Relaxed structures from a DFT study of CH2CHCCH2O adsorbed on Ru(10-15)

They can include metastable forms and reference structures, such as a clean host or a free molecule. Learned potentials proposed many of the starting structures, and made any amorphous part.

A slab (C4H5ORu80), relaxed in rev-vdW-DF2 with the first 40 atoms held:
90
Lattice="12.5651 0 0 -1.1695 10.7792 0 0 0 22.5" pbc="T T F"
Ru 6.883 0.747 6
Ru 6.591 3.442 6
Ru 6.299 6.136 6
Ru 6.006 8.831 6
Ru 0.308 0.034 6.134
Ru 0.016 2.728 6.134
Ru -0.276 5.423 6.134
Ru -0.569 8.118 6.134
Ru 4.544 1.856 6.804
Ru 4.252 4.551 6.804
Ru 3.96 7.246 6.804
Ru 3.667 9.941 6.804
Ru 10.535 1.143 6.937
Ru 10.242 3.838 6.937
Ru 9.95 6.533 6.937
Ru 9.657 9.227 6.937
Ru 2.498 0.271 7.607
Ru 2.205 2.966 7.607
Ru 1.913 5.661 7.607
Ru 1.621 8.355 7.607
Ru 8.196 2.252 7.741
Ru 7.903 4.947 7.741
Ru 7.611 7.642 7.741
Ru 7.318 10.337 7.741
Ru 0.159 1.381 8.411
Ru -0.134 4.075 8.411
Ru -0.426 6.77 8.411
Ru -0.718 9.465 8.411
Ru 6.149 0.667 8.544
Ru 5.857 3.362 8.544
Ru 5.564 6.057 8.544
Ru 5.272 8.752 8.544
Ru 10.385 2.49 9.214
Ru 10.092 5.185 9.214
Ru 9.8 7.88 9.214
Ru 9.508 10.574 9.214
Ru 3.81 1.777 9.348
Ru 3.518 4.471 9.348
Ru 3.225 7.166 9.348
Ru 2.933 9.861 9.348
Ru 8.37 0.904 10.039
Ru 8.066 3.599 10.025
Ru 7.756 6.289 10.002
Ru 7.472 9.005 10.021
Ru 1.764 0.192 10.117
Ru 1.47 2.88 10.111
Ru 1.183 5.579 10.118
Ru 0.887 8.269 10.115
Ru 5.997 2.015 10.795
Ru 5.706 4.707 10.799
Ru 5.409 7.405 10.799
Ru 5.118 10.098 10.794
Ru 11.977 1.305 10.917
Ru 11.682 4.001 10.935
Ru 11.386 6.697 10.949
Ru 11.098 9.383 10.951
Ru 3.919 0.433 11.639
Ru 3.629 3.124 11.64
Ru 3.345 5.823 11.628
Ru 3.043 8.502 11.637
Ru 9.333 5.123 11.727
Ru 9.044 7.782 11.711
Ru 9.578 2.419 11.82
Ru 8.717 10.473 11.864
Ru 1.577 1.542 12.344
Ru 1.294 4.221 12.333
Ru 1.003 6.902 12.336
Ru 0.747 9.608 12.331
Ru 7.492 0.813 12.479
Ru 7.225 3.534 12.475
Ru 6.949 6.204 12.467
Ru 6.637 8.889 12.478
Ru 11.917 2.658 13.067
Ru 11.612 5.346 13.086
Ru 11.329 8.073 13.103
Ru 11.073 10.737 13.1
Ru 5.287 1.946 13.232
Ru 5.006 4.639 13.232
Ru 4.72 7.325 13.236
Ru 4.403 10.02 13.228
O 10.057 2.369 13.894
C 9.101 10.688 13.92
H 8.912 7.82 14.267
C 9.787 1.163 14.615
C 9.854 8.295 14.602
C 9.798 9.743 14.74
H 8.68 1.111 14.761
H 10.276 7.771 15.475
H 10.246 1.265 15.619
H 10.183 10.141 15.693

A slab (C4H5ORu80), relaxed in rev-vdW-DF2 with the first 40 atoms held:
90
Lattice="12.5651 0 0 -1.1695 10.7792 0 0 0 22.5" pbc="T T F"
Ru 6.883 0.747 6
Ru 6.591 3.442 6
Ru 6.299 6.136 6
Ru 6.006 8.831 6
Ru 0.308 0.034 6.134
Ru 0.016 2.728 6.134
Ru -0.276 5.423 6.134
Ru -0.569 8.118 6.134
Ru 4.544 1.856 6.804
Ru 4.252 4.551 6.804
Ru 3.96 7.246 6.804
Ru 3.667 9.941 6.804
Ru 10.535 1.143 6.937
Ru 10.242 3.838 6.937
Ru 9.95 6.533 6.937
Ru 9.657 9.227 6.937
Ru 2.498 0.271 7.607
Ru 2.205 2.966 7.607
Ru 1.913 5.661 7.607
Ru 1.621 8.355 7.607
Ru 8.196 2.252 7.741
Ru 7.903 4.947 7.741
Ru 7.611 7.642 7.741
Ru 7.318 10.337 7.741
Ru 0.159 1.381 8.411
Ru -0.134 4.075 8.411
Ru -0.426 6.77 8.411
Ru -0.718 9.465 8.411
Ru 6.149 0.667 8.544
Ru 5.857 3.362 8.544
Ru 5.564 6.057 8.544
Ru 5.272 8.752 8.544
Ru 10.385 2.49 9.214
Ru 10.092 5.185 9.214
Ru 9.8 7.88 9.214
Ru 9.508 10.574 9.214
Ru 3.81 1.777 9.348
Ru 3.518 4.471 9.348
Ru 3.225 7.166 9.348
Ru 2.933 9.861 9.348
Ru 8.339 0.906 10.008
Ru 8.047 3.604 10.007
Ru 7.777 6.295 10.01
Ru 7.469 8.983 10.016
Ru 1.767 0.195 10.107
Ru 1.478 2.882 10.116
Ru 1.178 5.586 10.117
Ru 0.893 8.27 10.11
Ru 6.013 2.015 10.793
Ru 5.698 4.684 10.789
Ru 5.427 7.419 10.788
Ru 5.091 10.105 10.775
Ru 11.983 1.296 10.946
Ru 11.676 3.996 10.935
Ru 11.093 9.387 10.938
Ru 11.379 6.702 10.958
Ru 3.639 3.131 11.649
Ru 3.344 5.811 11.634
Ru 3.046 8.518 11.648
Ru 3.928 0.423 11.661
Ru 9.623 2.409 11.736
Ru 9.348 5.085 11.732
Ru 8.768 10.524 11.697
Ru 9.019 7.8 11.869
Ru 1.572 1.534 12.332
Ru 1.284 4.231 12.324
Ru 0.983 6.924 12.336
Ru 0.729 9.618 12.298
Ru 7.549 0.808 12.463
Ru 7.27 3.482 12.466
Ru 6.95 6.171 12.518
Ru 6.737 8.928 12.512
Ru 11.892 2.671 13.083
Ru 11.61 5.331 13.085
Ru 11.333 8.069 13.123
Ru 11.04 10.718 13.118
Ru 5.32 1.926 13.225
Ru 4.98 4.587 13.232
Ru 4.698 7.336 13.24
Ru 4.445 10.02 13.224
C 8.19 8.262 13.858
C 7.846 6.936 14.378
O 10.37 9.339 14.49
C 6.48 6.514 14.615
H 8.642 6.333 14.84
C 8.98 9.148 14.824
H 5.788 7.382 14.903
H 8.515 10.146 14.895
H 6.337 5.646 15.276
H 8.966 8.687 15.831
